Relaxed point defects in Y3CaInZnSe8 (Pmc21)

Each is one defect in a periodic cell, named by the atoms that it adds and removes. Nearby atoms may have rearranged, and its site needn't be the most stable one. Unless it was free, the lattice is the bulk crystal's, which may come from another functional.

Ca in place of one Se atom (Ca5In4Se31Y12Zn4, charge +4), relaxed in r2SCAN+rVV10:
56
Lattice="8.2815 -6.7008 0 8.2815 6.7008 0 0 0 14.1677" pbc="T T T"
In 7.456 1.406 0.817
Se 12.378 -3.34 1.031
Se 12.359 3.279 0.997
In 8.407 -5.517 1.265
Se 8.351 -2.98 1.324
Se 8.218 3.701 1.309
Se 14.485 0.144 2.345
Se 1.977 -0.146 2.435
Se 6.174 -0.1 2.381
Ca 12.528 -1.627 3.315
Y 4.039 1.503 3.411
Y 12.738 2.166 3.51
Ca 8.169 -1.746 3.93
Ca 8.262 4.945 3.952
Se 10.549 -3.25 4.704
Se 5.953 3.312 4.738
Se 10.501 3.285 4.68
Se 6.114 -3.18 5.07
Se 12.382 0.145 5.654
Se 4.035 0.127 5.839
Zn 3.974 -2.277 5.997
Se 8.233 0.118 6.027
Se 8.173 -6.555 6.057
Zn 12.429 -2.298 6.18
Y 10.337 1.705 7.031
Y 10.307 -4.981 7.059
Y 6.096 1.634 7.098
Y 14.364 1.674 7.233
Se 8.213 3.122 8.231
Se 12.292 3.351 8.204
Se 8.228 -3.57 8.325
Se 4.089 3.288 8.262
In 8.255 -1.057 8.391
In 8.335 5.625 8.378
Se 2.072 0.111 9.445
Se 10.358 0.061 9.417
Se 14.538 0.027 9.532
Se 6.209 0.093 9.493
Y 4.121 -1.652 10.472
Y 12.454 -1.631 10.45
Ca 8.316 1.769 10.809
Ca 8.252 -4.959 10.852
Se 10.557 -3.415 11.652
Se 6.045 -3.328 11.776
Se 10.442 3.457 11.8
Se 6.141 3.437 11.863
Zn 4.214 2.282 12.759
Zn 12.365 2.328 12.813
Se 12.291 -0.106 12.934
Se 4.172 -0.104 12.953
Se 8.311 -6.673 13.133
Se 8.26 -0.066 13.095
Y 10.33 -1.873 13.806
Y 14.449 -1.54 14.044
Y 6.129 -1.81 14.081
Y 2.107 -1.68 14.091

Ca in place of one Se atom (Ca5In4Se31Y12Zn4, charge -2), loosely relaxed in r2SCAN+rVV10:
56
Lattice="8.2815 -6.7008 0 8.2815 6.7008 0 0 0 14.1677" pbc="T T T"
Y 6.198 -1.769 0.061
Y 10.449 -1.569 0.096
In 7.604 -5.432 0.81
Se 12.486 -3.292 1.029
Se 12.44 3.265 1.128
Se 8.253 3.627 1.193
Se 8.434 -2.939 1.324
In 8.165 1.104 1.322
Se 1.682 0.166 2.169
Se 6.121 -0.076 2.409
Se 10.274 0.047 2.437
Se 14.207 -0.312 2.607
Y 3.932 1.63 3.281
Y 12.415 1.662 3.504
Ca 8.223 4.967 3.752
Ca 8.226 -1.609 3.93
Se 6.037 3.133 4.636
Se 10.449 -3.359 4.653
Se 6.041 -3.387 4.787
Se 10.408 3.25 4.827
Zn 12.468 -2.343 5.648
Se 3.99 0.061 5.736
Zn 4.059 -2.356 5.83
Se 12.441 0.082 5.914
Se 16.464 0.02 6.037
Se 8.315 -0.135 6.308
Y 6.193 1.433 6.943
Y 10.266 -4.948 6.964
Y 6.17 -4.956 7.108
Y 10.323 1.528 7.095
Se 4.171 3.272 7.94
Se 8.247 -3.562 8.232
Se 8.206 3.069 8.264
Se 12.364 3.358 8.255
In 8.33 5.578 8.368
Se 2.065 0.123 9.371
Se 14.467 -0.027 9.502
Se 5.998 0.314 9.543
Se 10.591 0.064 9.567
Y 12.398 -1.992 10.215
In 8.124 -1.526 10.248
Y 4.132 -1.441 10.534
Ca 8.344 -4.952 10.818
Ca 12.449 1.703 10.829
Ca 8.249 1.855 10.882
Se 10.487 3.498 11.748
Se 6.125 -3.22 11.806
Se 10.498 -3.217 11.893
Se 6.04 3.521 11.866
Se 8.439 6.37 12.781
Se 4.219 -0.079 13.032
Zn 4.166 2.361 12.96
Se 8.299 -0.039 13.117
Zn 13.187 1.194 13.989
Y 2.135 -1.669 14.152
Y 14.51 -1.495 14.159

Ca in place of one Se atom (Ca5In4Se31Y12Zn4, charge +3, atomic moments summing to 0.5 μB), relaxed in r2SCAN+rVV10:
56
Lattice="8.2815 -6.7008 0 8.2815 6.7008 0 0 0 14.1677" pbc="T T T"
Se 12.319 -3.341 1.02
Se 12.378 3.334 1.006
In 8.353 -5.514 1.204
Se 8.191 3.606 1.25
Se 8.3 -2.99 1.29
In 8.446 1.059 1.392
Se 14.451 0.113 2.309
Se 1.973 -0.065 2.404
Se 6.277 -0.056 2.406
Ca 12.454 -1.62 3.28
Y 4.125 1.488 3.361
Y 12.668 2.136 3.476
Ca 8.256 4.97 3.826
Ca 8.16 -1.754 3.902
Se 10.539 -3.291 4.677
Se 10.474 3.314 4.696
Se 5.946 3.352 4.727
Se 6.09 -3.226 5.012
Se 12.343 0.14 5.647
Se 4.048 0.129 5.827
Se 8.172 -6.588 6.03
Zn 3.993 -2.279 5.989
Se 8.216 0.116 6.025
Zn 12.377 -2.315 6.145
Y 10.301 -4.999 7.036
Y 10.316 1.719 7.035
Y 6.09 1.664 7.087
Y 14.36 1.661 7.186
Se 12.342 -3.4 8.246
Se 12.304 3.347 8.199
Se 8.215 -3.57 8.297
Se 8.204 3.123 8.273
In 8.224 -1.052 8.392
In 8.304 5.63 8.37
Se 2.046 0.11 9.437
Se 10.321 0.079 9.416
Se 14.502 0.045 9.503
Se 6.184 0.103 9.49
Y 4.105 -1.655 10.495
Y 12.409 -1.608 10.453
Ca 8.22 -4.943 10.854
Ca 8.29 1.774 10.871
Se 10.518 -3.386 11.658
Se 6.069 -3.25 11.821
Se 10.458 3.439 11.81
Se 6.073 3.453 11.768
Zn 4.191 2.309 12.78
Zn 12.409 2.351 12.835
Se 4.085 -0.08 12.935
Se 12.324 -0.093 12.938
Se 8.255 6.672 13.105
Se 8.26 -0.009 13.157
Y 10.285 -1.812 13.809
Y 14.427 -1.667 14.036
Y 6.117 -1.637 14.123
Y 10.336 5 14.129

Ca in place of one Se atom (Ca5In4Se31Y12Zn4, charge +1, atomic moments summing to 0.6 μB), relaxed in r2SCAN+rVV10:
56
Lattice="8.2815 -6.7008 0 8.2815 6.7008 0 0 0 14.1677" pbc="T T T"
Y 6.218 -1.459 0.016
Se 12.293 -3.359 1.009
Se 4.187 -3.319 0.974
Se 8.232 3.495 1.215
In 8.333 -5.478 1.319
Se 8.371 -2.849 1.27
In 9.017 0.938 1.681
Se 14.279 0.04 2.284
Se 2.08 -0.165 2.404
Se 6.385 0.109 2.395
Ca 12.248 -1.636 3.257
Y 4.151 1.443 3.308
Y 12.471 2.024 3.365
Ca 8.2 4.982 3.698
Ca 8.087 -1.72 3.86
Se 10.462 -3.341 4.707
Se 10.389 3.324 4.729
Se 5.892 3.388 4.719
Se 6.008 -3.321 4.853
Se 12.299 0.119 5.686
Se 4.064 0.117 5.832
Zn 3.991 -2.301 5.917
Se 8.219 0.107 6.039
Se 16.46 0.081 5.996
Zn 12.323 -2.337 6.135
Y 10.298 -5.027 7.031
Y 6.088 1.689 7.046
Y 10.318 1.728 7.057
Y 14.354 1.666 7.095
Se 12.328 -3.416 8.249
Se 12.339 3.366 8.165
Se 8.199 -3.596 8.295
Se 8.194 3.119 8.304
In 8.211 -1.069 8.4
In 8.276 5.634 8.357
Se 2.028 0.091 9.439
Se 10.309 0.064 9.421
Se 14.465 0.06 9.446
Se 6.171 0.116 9.461
Y 4.13 -1.663 10.53
Y 12.407 -1.63 10.487
Ca 8.194 -4.973 10.906
Ca 8.283 1.763 10.913
Se 10.446 -3.314 11.687
Se 6.024 3.412 11.77
Se 10.505 3.41 11.792
Se 6.127 -3.171 11.853
Zn 4.095 2.321 12.784
Zn 12.479 2.37 12.843
Se 4.066 -0.072 12.923
Se 12.431 -0.079 12.894
Se 8.259 6.629 13.142
Se 8.319 0.145 13.235
Y 10.299 -1.658 13.846
Y 6.192 4.97 14.093
Y 10.319 4.968 14.153

Ca in place of one Se atom (Ca5In4Se31Y12Zn4, charge -1, atomic moments summing to 0.6 μB), relaxed in r2SCAN+rVV10:
56
Lattice="8.2815 -6.7008 0 8.2815 6.7008 0 0 0 14.1677" pbc="T T T"
Y 6.105 -1.744 0.003
Y 10.364 -1.742 0.027
Zn 12.332 0.753 0.104
Se 12.345 3.153 0.954
Se 4.176 3.341 1.039
Se 8.24 3.732 1.168
In 8.302 -5.61 1.267
Se 8.268 -3.074 1.311
In 8.172 1.1 1.437
Se 10.511 -0.06 2.288
Se 14.422 0.057 2.326
Se 6.056 -0.269 2.432
Se 2.034 -0.097 2.36
Y 4.148 1.621 3.366
Y 12.36 1.82 3.493
Ca 8.241 4.946 3.77
Ca 8.278 -1.629 3.918
Se 10.478 -3.418 4.579
Se 6.097 3.205 4.664
Se 6.045 -3.359 4.778
Se 10.407 3.294 4.852
Zn 12.43 -2.331 5.621
Se 4.035 0.084 5.807
Se 12.45 0.102 5.802
Zn 4.091 -2.328 5.866
Se 16.457 0.017 6.026
Se 8.338 -0.116 6.27
Y 10.26 -4.939 6.945
Y 6.239 1.459 6.975
Y 6.163 -4.952 7.09
Y 10.343 1.519 7.103
Se 4.172 3.298 7.894
Se 8.236 -3.519 8.15
Se 12.362 3.358 8.249
Se 8.239 3.073 8.288
In 8.322 5.585 8.368
Se 2.017 0.175 9.389
Se 14.471 0.019 9.524
Se 10.604 0.097 9.586
Se 6.009 0.341 9.552
Y 12.415 -1.957 10.146
In 8.121 -1.51 10.22
Y 4.114 -1.398 10.478
Ca 8.311 -4.836 10.75
Ca 8.235 1.804 10.903
Ca 12.405 1.753 10.916
Se 6.085 -3.138 11.73
Se 10.371 3.603 11.659
Se 10.558 -3.248 11.818
Se 6.076 3.575 11.812
Zn 4.23 2.371 12.926
Se 8.227 -6.649 13.047
Se 4.131 -0.057 13.002
Se 8.272 -0.107 13.166
Y 10.349 5.004 14.057
Y 14.459 -1.622 14.166

Ca in place of one In atom (Ca5In3Se32Y12Zn4, charge -1), loosely relaxed in r2SCAN+rVV10:
56
Lattice="8.2815 -6.7008 0 8.2815 6.7008 0 0 0 14.1677" pbc="T T T"
Y 2.129 -1.68 0.01
Y 14.437 -1.679 0.008
Se 4.091 3.308 1.04
Se 12.47 3.306 1.038
Se 8.281 -2.862 1.215
Se 8.282 3.588 1.243
In 8.281 1.081 1.314
Ca 8.284 -5.525 1.493
Se 6.203 -0.018 2.401
Se 10.357 -0.02 2.404
Se 2.194 -0.241 2.477
Se 14.369 -0.237 2.471
Y 4.07 1.642 3.381
Y 12.491 1.641 3.38
Ca 8.28 -1.679 3.799
Ca 8.28 4.896 3.831
Se 6.108 -3.408 4.745
Se 10.454 -3.406 4.747
Se 6.057 3.241 4.733
Se 10.505 3.242 4.734
Zn 4.133 -2.35 5.812
Zn 12.429 -2.35 5.812
Se 4.13 0.088 5.848
Se 12.434 0.088 5.847
Se 8.281 -6.627 6.045
Se 8.281 0.064 6.081
Y 2.122 1.69 7.067
Y 6.138 1.679 7.057
Y 10.425 1.678 7.056
Y 14.441 1.69 7.068
Se 4.147 -3.316 8.134
Se 12.417 -3.316 8.133
Se 8.282 3.111 8.293
Se 8.282 -3.618 8.378
In 8.281 -1.089 8.432
In 8.282 5.633 8.399
Se 2.067 0.065 9.478
Se 6.222 0.08 9.494
Se 10.343 0.076 9.491
Se 14.499 0.067 9.481
Y 4.147 -1.702 10.502
Y 12.419 -1.703 10.501
Ca 8.284 1.804 10.89
Ca 8.283 -5.019 10.982
Se 6.109 -3.257 11.815
Se 10.457 -3.257 11.816
Se 6.047 3.4 11.83
Se 10.518 3.402 11.83
Se 4.116 -0.091 12.878
Se 12.447 -0.092 12.877
Zn 4.097 2.342 12.914
Zn 12.469 2.34 12.912
Se 8.282 0.006 13.1
Se 8.284 6.568 13.17
Y 6.162 -1.619 14.141
Y 10.401 -1.618 14.142

Y in place of one Se atom (Ca4In4Se31Y13Zn4, charge +1), loosely relaxed in r2SCAN+rVV10:
56
Lattice="8.2815 -6.7008 0 8.2815 6.7008 0 0 0 14.1677" pbc="T T T"
Y 6.291 -1.486 0.007
Se 4.185 -3.282 0.888
Se 12.373 -3.352 1.028
Se 8.464 -2.834 1.229
Se 8.24 3.563 1.152
In 9.056 1.02 1.675
In 8.346 -5.421 2.11
Se 13.853 0.069 2.138
Se 2.435 -0.406 2.44
Se 6.498 0.135 2.379
Y 12.184 2.045 3.239
Y 12.297 -1.747 3.29
Y 4.234 1.352 3.307
Ca 8.279 5.077 3.604
Ca 8.01 -1.814 3.845
Se 5.874 -3.419 4.714
Se 10.459 -3.384 4.688
Se 5.898 3.454 4.721
Se 10.249 3.327 4.813
Se 12.212 0.078 5.64
Zn 3.951 -2.331 5.868
Se 4.084 0.1 5.866
Se 8.195 0.056 6.021
Se 16.448 0.073 5.961
Zn 12.269 -2.334 6.19
Y 14.335 1.667 7.016
Y 2.002 1.621 7.05
Y 6.095 1.654 7.065
Y 10.277 1.69 7.089
Se 12.336 3.34 8.123
Se 8.173 -3.644 8.301
Se 8.173 3.107 8.317
Se 4.029 3.24 8.253
In 8.248 5.625 8.321
In 8.194 -1.117 8.389
Se 10.284 0.023 9.42
Se 2.002 0.057 9.441
Se 14.449 0.069 9.391
Se 6.187 0.118 9.464
Y 4.149 -1.676 10.497
Y 12.427 -1.633 10.456
Ca 8.309 1.768 10.929
Ca 8.197 -5.057 11.005
Se 10.487 -3.332 11.667
Se 6.156 -3.153 11.802
Se 6.08 3.471 11.756
Se 10.499 3.463 11.764
Zn 4.161 2.324 12.715
Se 12.435 -0.044 12.79
Zn 12.487 2.409 12.796
Se 4.159 -0.054 12.867
Se 8.388 0.175 13.256
Se 8.268 -6.463 13.53
Y 10.353 -1.657 13.811
Y 14.525 -1.594 14.042
Y 2.033 -1.587 14.1

Y in place of one Se atom (Ca4In4Se31Y13Zn4, charge +3), relaxed in r2SCAN+rVV10:
56
Lattice="8.2815 -6.7008 0 8.2815 6.7008 0 0 0 14.1677" pbc="T T T"
Se 4.14 -3.3 0.974
Se 12.304 -3.299 1.092
In 8.335 -5.491 1.157
Se 8.216 3.501 1.223
Se 8.266 -2.984 1.28
In 9.02 0.962 1.672
Se 14.379 0.073 2.308
Se 1.948 -0.039 2.375
Se 6.416 0.08 2.381
Y 12.47 -1.668 3.335
Y 4.189 1.39 3.302
Y 12.462 2.11 3.37
Ca 8.275 4.953 3.741
Ca 8.117 -1.722 3.878
Se 10.556 -3.289 4.656
Se 5.912 3.395 4.722
Se 10.419 3.342 4.755
Se 6.027 -3.315 4.853
Se 12.29 0.118 5.62
Se 4.074 0.129 5.813
Zn 4.034 -2.287 5.942
Se 8.211 0.122 6.04
Se 16.464 0.076 5.995
Zn 12.295 -2.3 6.226
Y 10.306 -5.052 7.038
Y 6.086 1.646 7.125
Y 10.299 1.741 7.082
Y 14.37 1.668 7.094
Se 8.216 -3.582 8.237
Se 12.349 3.354 8.164
Se 12.32 -3.425 8.28
Se 8.184 3.114 8.322
In 8.218 -1.066 8.397
In 8.273 5.628 8.364
Se 2.019 0.101 9.441
Se 10.311 0.068 9.42
Se 14.461 0.064 9.441
Se 6.175 0.089 9.497
Y 4.099 -1.677 10.506
Y 12.394 -1.591 10.493
Ca 8.179 -4.918 10.84
Ca 8.283 1.727 10.931
Se 10.456 -3.321 11.713
Se 6.085 -3.195 11.849
Se 6.042 3.427 11.753
Se 10.461 3.417 11.79
Zn 4.129 2.283 12.664
Zn 12.431 2.364 12.829
Se 4.027 -0.073 12.928
Se 12.396 -0.088 12.947
Se 16.503 -0.042 13.09
Se 8.312 0.095 13.27
Y 10.274 -1.697 13.875
Y 6.161 -1.479 14.142
Y 6.186 4.955 14.051
Y 10.297 4.956 14.126

Y in place of one Se atom (Ca4In4Se31Y13Zn4, charge +5), loosely relaxed in r2SCAN+rVV10:
56
Lattice="8.2815 -6.7008 0 8.2815 6.7008 0 0 0 14.1677" pbc="T T T"
Y 10.37 -1.8 0.001
Y 2.111 -1.668 0.019
Y 6.162 -1.67 0.021
Y 6.189 4.903 0.007
Se 8.235 -3.223 1.125
Se 4.137 3.264 1.051
Se 8.323 3.478 1.128
Se 4.136 -3.279 1.22
In 8.236 -5.728 1.315
In 8.318 0.974 1.308
Se 10.379 -0.187 2.373
Se 14.456 -0.185 2.38
Se 2.013 -0.143 2.434
Se 6.261 -0.14 2.43
Y 4.136 1.568 3.3
Y 12.416 1.568 3.388
Ca 8.303 -1.915 3.691
Ca 8.254 4.786 3.695
Se 6.088 -3.485 4.706
Se 10.469 3.219 4.709
Se 10.505 -3.502 4.772
Se 6.053 3.195 4.767
Zn 12.421 -2.177 5.199
Zn 4.14 -2.381 5.601
Se 4.136 0.008 5.79
Se 12.419 0.072 5.866
Se 8.475 -0.16 5.98
Se 16.363 -0.156 5.979
Y 1.918 1.344 6.802
Y 6.356 1.342 6.801
Y 10.377 1.673 6.976
Y 14.461 1.674 6.978
Se 4.137 -3.348 8.177
Se 8.391 -3.766 8.329
In 8.27 -1.264 8.324
Se 8.166 2.935 8.328
In 8.283 5.438 8.323
Se 10.429 -0.104 9.415
Se 14.413 -0.096 9.421
Se 1.987 0.016 9.372
Se 6.286 0.02 9.374
Y 12.417 1.647 10.409
Y 4.137 -1.446 10.479
Y 12.426 -1.919 10.655
Ca 8.277 1.646 10.949
Ca 8.283 -5.05 10.95
Se 5.965 -3.388 11.788
Se 10.476 -3.408 11.81
Se 6.092 3.295 11.816
Se 10.591 3.312 11.788
Se 12.421 -0.12 12.838
Se 4.138 -0.136 12.922
Zn 4.141 2.272 12.955
Se 8.299 -0.184 13.115
Se 8.257 6.525 13.119
Zn 12.421 2.341 13.307

Y in place of one Se atom (Ca4In4Se31Y13Zn4, charge -1), relaxed in r2SCAN+rVV10:
56
Lattice="8.2815 -6.7008 0 8.2815 6.7008 0 0 0 14.1677" pbc="T T T"
Y 6.005 -1.566 0.02
Y 14.17 -1.544 0.232
Se 11.803 0.036 0.647
Se 3.987 3.169 1.036
Se 12.177 3.444 0.961
Se 8.079 3.572 1.11
In 8.219 -5.521 1.496
Se 8.049 -2.997 1.508
In 8.651 0.993 1.92
Se 2.002 -0.057 2.406
Se 6.1 -0.107 2.422
Se 14.586 -0.042 2.686
Y 12.222 1.597 3.205
Y 4.159 1.628 3.429
Ca 8.298 4.785 3.753
Ca 7.99 -1.652 4.192
Se 5.841 -3.481 4.567
Se 10.459 -3.332 4.58
Se 10.373 3.101 4.813
Se 6.089 3.182 4.782
Se 12.326 0.064 5.73
Zn 4.001 -2.389 5.814
Zn 12.417 -2.362 5.751
Se 4.059 0.057 5.831
Se 8.253 6.669 5.956
Se 8.321 -0.146 6.563
Y 10.29 -4.935 6.912
Y 14.421 1.68 6.904
Y 6.18 1.5 7.12
Y 10.368 1.541 7.227
Se 8.178 -3.557 7.984
Se 4.14 -3.334 8.112
Se 12.375 -3.32 8.054
In 8.419 5.571 8.301
Se 8.245 3.062 8.37
Se 14.587 0.017 9.381
Se 2.065 0.185 9.388
Se 5.939 0.331 9.679
In 8.237 -1.395 10.007
Se 10.73 0.53 10.104
Y 12.414 -1.69 10.298
Y 4.075 -1.581 10.4
Ca 8.33 -4.739 10.595
Ca 8.057 1.873 11.047
Se 10.123 3.816 11.699
Se 5.85 -3.433 11.837
Se 10.537 -3.266 11.755
Zn 14.125 0.26 11.915
Se 6.011 3.684 11.942
Y 11.8 1.812 12.649
Se 4.014 -0.081 12.892
Zn 4.203 2.321 12.894
Se 8.098 -6.478 13.176
Se 8.269 -0.054 13.302
Y 10.118 -2.003 14.155
Y 10.163 5.126 14.158

Y in place of one Se atom (Ca4In4Se31Y13Zn4, charge +2, atomic moments summing to 0.6 μB), loosely relaxed in r2SCAN+rVV10:
56
Lattice="8.2815 -6.7008 0 8.2815 6.7008 0 0 0 14.1677" pbc="T T T"
Y 6.163 -1.5 0.007
Se 4.146 -3.328 0.991
Se 12.307 -3.277 1.067
In 8.374 -5.528 1.194
Se 8.223 3.51 1.22
Se 8.297 -3.002 1.269
In 8.994 0.953 1.704
Se 14.442 0.092 2.295
Se 2.028 -0.055 2.377
Se 6.376 0.07 2.393
Y 12.382 -1.572 3.31
Y 4.205 1.492 3.319
Y 12.353 1.899 3.352
Ca 8.266 4.985 3.724
Ca 8.05 -1.762 3.883
Se 10.522 -3.276 4.672
Se 5.913 3.451 4.747
Se 5.966 -3.391 4.79
Se 10.384 3.336 4.754
Se 4.081 0.134 5.802
Se 12.302 0.114 5.75
Zn 4.027 -2.297 5.888
Se 8.183 -6.617 5.999
Se 8.219 0.118 6.028
Zn 12.302 -2.297 6.219
Y 10.309 -5.043 7.024
Y 6.096 1.675 7.081
Y 10.305 1.749 7.077
Y 14.359 1.688 7.073
Se 12.348 3.382 8.147
Se 8.217 -3.581 8.246
Se 8.186 3.111 8.342
Se 4.043 3.265 8.277
In 8.216 -1.063 8.384
In 8.267 5.626 8.356
Se 2.017 0.097 9.432
Se 10.304 0.065 9.429
Se 14.468 0.075 9.441
Se 6.174 0.103 9.473
Y 4.111 -1.674 10.501
Y 12.411 -1.594 10.481
Ca 8.181 -4.922 10.845
Ca 8.281 1.722 10.94
Se 10.471 -3.325 11.7
Se 6.052 3.439 11.77
Se 10.472 3.42 11.785
Se 6.086 -3.193 11.853
Zn 4.139 2.287 12.682
Se 4.052 -0.08 12.924
Se 12.399 -0.089 12.933
Zn 12.432 2.367 12.851
Se 8.271 6.659 13.085
Se 8.302 0.09 13.277
Y 10.273 -1.696 13.857
Y 10.321 4.946 14.141
Y 6.208 4.994 14.075

Y in place of one Se atom (Ca4In4Se31Y13Zn4, charge +4, atomic moments summing to 0.7 μB), relaxed in r2SCAN+rVV10:
56
Lattice="8.2815 -6.7008 0 8.2815 6.7008 0 0 0 14.1677" pbc="T T T"
Se 8.237 -3.213 1.134
Se 4.138 3.262 1.059
Se 8.319 3.489 1.133
Se 4.136 -3.264 1.224
In 8.235 -5.719 1.31
In 8.317 0.983 1.305
Se 10.373 -0.181 2.38
Se 14.459 -0.181 2.38
Se 2.014 -0.141 2.417
Se 6.257 -0.139 2.414
Y 4.136 1.56 3.302
Y 12.415 1.578 3.389
Ca 8.293 -1.912 3.693
Ca 8.262 4.788 3.694
Se 6.094 -3.5 4.712
Se 10.461 3.204 4.715
Se 10.498 -3.513 4.769
Se 6.061 3.183 4.766
Zn 12.423 -2.194 5.187
Zn 4.138 -2.407 5.613
Se 4.14 -0.005 5.784
Se 12.419 0.055 5.851
Se 8.461 -0.146 5.961
Se 16.383 -0.139 5.957
Y 1.928 1.343 6.823
Y 6.354 1.34 6.823
Y 10.391 1.654 7.014
Y 14.449 1.652 7.009
Se 12.422 3.337 8.154
Se 8.384 -3.752 8.313
In 8.244 -1.244 8.318
Se 8.175 2.952 8.311
In 8.314 5.462 8.317
Se 10.382 -0.104 9.412
Se 14.451 -0.109 9.417
Se 2.037 0.014 9.378
Se 6.243 0.01 9.378
Y 12.421 1.629 10.426
Y 4.133 -1.585 10.48
Y 12.421 -1.793 10.683
Ca 8.304 -5.053 10.928
Ca 8.255 1.647 10.925
Se 6.008 -3.404 11.827
Se 10.481 -3.388 11.809
Se 6.078 3.312 11.807
Se 10.549 3.296 11.827
Se 4.138 -0.136 12.889
Se 12.42 -0.102 12.918
Zn 4.139 2.275 12.942
Se 8.306 -0.168 13.115
Se 8.251 6.536 13.118
Zn 12.422 2.352 13.306
Y 10.377 -1.797 14.162
Y 2.115 -1.668 14.154
Y 6.159 -1.671 14.154
Y 6.18 4.904 14.162

Zn in place of one Se atom (Ca4In4Se31Y12Zn5, charge +2), loosely relaxed in r2SCAN+rVV10:
56
Lattice="8.2815 -6.7008 0 8.2815 6.7008 0 0 0 14.1677" pbc="T T T"
Y 10.37 -1.825 0.107
Y 6.309 4.875 0.152
Se 4.188 -3.37 1.038
Se 4.171 3.288 1.033
In 8.289 -5.647 1.329
Se 8.225 -3.117 1.253
Se 8.416 3.568 1.312
In 8.355 1.045 1.362
Se 6.256 -0.075 2.345
Se 2.067 -0.075 2.406
Se 10.414 -0.123 2.399
Se 14.486 -0.089 2.387
Y 4.15 1.667 3.416
Y 12.448 1.696 3.436
Ca 8.287 -1.751 3.868
Ca 8.299 4.966 3.891
Se 6.099 -3.429 4.745
Se 10.489 -3.441 4.717
Se 6.088 3.272 4.697
Se 10.486 3.263 4.725
Zn 12.424 -2.327 5.745
Zn 4.148 -2.355 5.799
Se 4.143 0.073 5.794
Se 12.424 0.105 5.85
Se 8.25 -6.634 6.101
Se 8.348 0.012 6.149
Y 2.119 1.649 7.041
Y 6.181 1.643 6.993
Y 10.423 1.728 7.059
Y 14.438 1.702 7.093
Se 4.142 -3.298 8.127
Se 4.16 3.345 8.066
Se 8.259 3.119 8.285
Se 8.312 -3.603 8.364
In 8.223 -1.095 8.51
In 8.251 5.64 8.461
Se 2.048 0.081 9.515
Se 6.155 0.099 9.493
Se 10.325 0.126 9.612
Se 14.477 0.114 9.555
Y 12.432 -1.744 10.269
Y 4.102 -1.707 10.454
Ca 8.315 -4.933 10.949
Ca 8.06 1.875 10.867
Se 6.039 -3.318 11.803
Se 10.505 -3.162 11.814
Se 10.425 3.369 11.837
Se 6.013 3.6 11.861
Zn 10.972 0.54 12.15
Se 4.163 -0.07 12.857
Zn 4.117 2.369 12.866
Zn 12.453 2.335 12.967
Se 8.443 -0.014 13.096
Se 8.238 6.59 13.155
Y 6.169 -1.659 14.082
Y 2.183 -1.639 14.149

Zn in place of one Se atom (Ca4In4Se31Y12Zn5, charge +4), loosely relaxed in r2SCAN+rVV10:
56
Lattice="8.2815 -6.7008 0 8.2815 6.7008 0 0 0 14.1677" pbc="T T T"
Y 2.093 -1.44 0.041
Y 14.517 -1.552 0.098
Y 6.016 -1.969 0.188
In 6.656 1.659 0.424
Se 12.166 3.028 1.025
Se 4.183 3.276 1.102
Se 8.368 -3.023 1.339
Se 8.369 3.482 1.326
In 8.302 -5.568 1.545
Se 6.105 -0.03 2.302
Se 2.035 -0.135 2.53
Se 14.527 -0.101 2.536
Y 4.063 1.656 3.57
Y 12.697 1.817 3.645
Ca 8.215 -1.716 3.926
Ca 8.304 4.85 3.995
Se 6.063 3.221 4.746
Se 10.443 -3.379 4.797
Se 10.574 3.22 4.751
Se 6.189 -3.367 4.972
Zn 12.44 -2.367 5.842
Se 12.459 0.07 5.818
Se 4.152 0.054 5.897
Zn 4.13 -2.36 5.971
Se 0.02 0.015 6.149
Se 8.323 0.075 6.073
Y 2.134 1.649 7.128
Y 10.449 1.638 7.094
Y 6.185 1.651 7.096
Y 14.458 1.547 7.246
Se 4.18 3.336 8.151
Se 12.431 3.295 8.24
Se 8.292 -3.67 8.389
In 8.337 -1.162 8.368
Se 8.324 3.015 8.389
In 8.415 5.521 8.459
Se 10.435 -0.059 9.48
Se 6.298 -0.002 9.514
Se 14.608 -0.082 9.619
Se 2.138 0.02 9.577
Y 12.493 -1.765 10.41
Y 4.246 -1.703 10.454
Ca 8.299 -5.039 10.898
Ca 8.395 1.547 10.86
Se 10.554 -3.41 11.725
Se 6.181 -3.273 11.901
Se 10.473 3.366 11.954
Se 6.254 3.102 12.221
Zn 12.577 2.205 12.741
Se 12.45 -0.214 12.907
Zn 4.031 2.209 12.944
Se 4.29 -0.195 12.972
Se 8.275 -6.616 13.278
Se 8.653 0.177 13.481
Y 10.466 -1.921 13.959
Zn 9.949 2.155 14.06

Zn in place of one Se atom (Ca4In4Se31Y12Zn5, charge -2), loosely relaxed in r2SCAN+rVV10:
56
Lattice="8.2815 -6.7008 0 8.2815 6.7008 0 0 0 14.1677" pbc="T T T"
Y 2.049 -1.545 0.02
Y 6.23 -1.47 0.082
Se 12.36 -3.356 1.004
Se 4.164 -3.334 1.013
Se 8.346 -2.904 1.141
Se 8.21 3.659 1.104
In 9.084 1.151 1.563
In 8.242 -5.452 2.181
Se 6.533 0.148 2.413
Se 13.971 -0.357 2.463
Se 2.446 -0.329 2.484
Zn 11.355 -1.387 2.805
Y 12.107 1.536 3.228
Y 4.266 1.545 3.3
Ca 8.238 5.006 3.64
Ca 8.139 -1.849 3.776
Se 5.884 -3.514 4.576
Se 10.533 -3.439 4.633
Se 10.317 3.237 4.744
Se 6.093 3.29 4.772
Zn 4.026 -2.365 5.733
Zn 12.444 -2.349 5.84
Se 4.128 0.08 5.848
Se 12.313 0.085 5.834
Se 8.234 -6.613 5.975
Se 8.245 0.006 6.045
Y 2.092 1.683 7.006
Y 6.123 1.67 7.042
Y 14.358 1.706 6.959
Y 10.345 1.685 7.065
Se 4.099 -3.295 8.085
Se 12.364 -3.336 8.128
Se 8.226 -3.637 8.32
Se 8.227 3.113 8.331
In 8.265 5.644 8.329
In 8.243 -1.106 8.421
Se 2.03 0.084 9.439
Se 14.479 0.097 9.417
Se 6.212 0.104 9.487
Se 10.297 0.079 9.474
Y 4.144 -1.678 10.515
Y 12.427 -1.645 10.461
Ca 8.22 -5.024 11.032
Ca 8.282 1.808 10.953
Se 10.455 -3.247 11.717
Se 6.116 -3.166 11.838
Se 6.046 3.487 11.794
Se 10.489 3.487 11.813
Se 12.4 -0.024 12.825
Zn 4.1 2.384 12.847
Se 4.134 -0.034 12.858
Zn 12.464 2.433 12.911
Se 8.314 0.109 13.184
Se 8.251 -6.458 13.526
Y 10.344 -1.623 13.984
Y 14.459 -1.547 14.145
